Relaxed crystal structures

InAsTe3 (P21/c), relaxed in r2SCAN:
{"group": "P2_1/c", "cell": {"a": 7.022, "b": 13.534, "c": 7.855, "beta": 99.32}, "sites": [["In", "4e", 0.8939, 0.3238, 0.2038], ["As", "4e", 0.4739, 0.3357, 0.4245], ["Te", "4e", 0.6814, 0.3257, 0.8547], ["Te", "4e", 0.2563, 0.3579, 0.1213], ["Te", "4e", 0.7514, 0.4672, 0.4058]]}
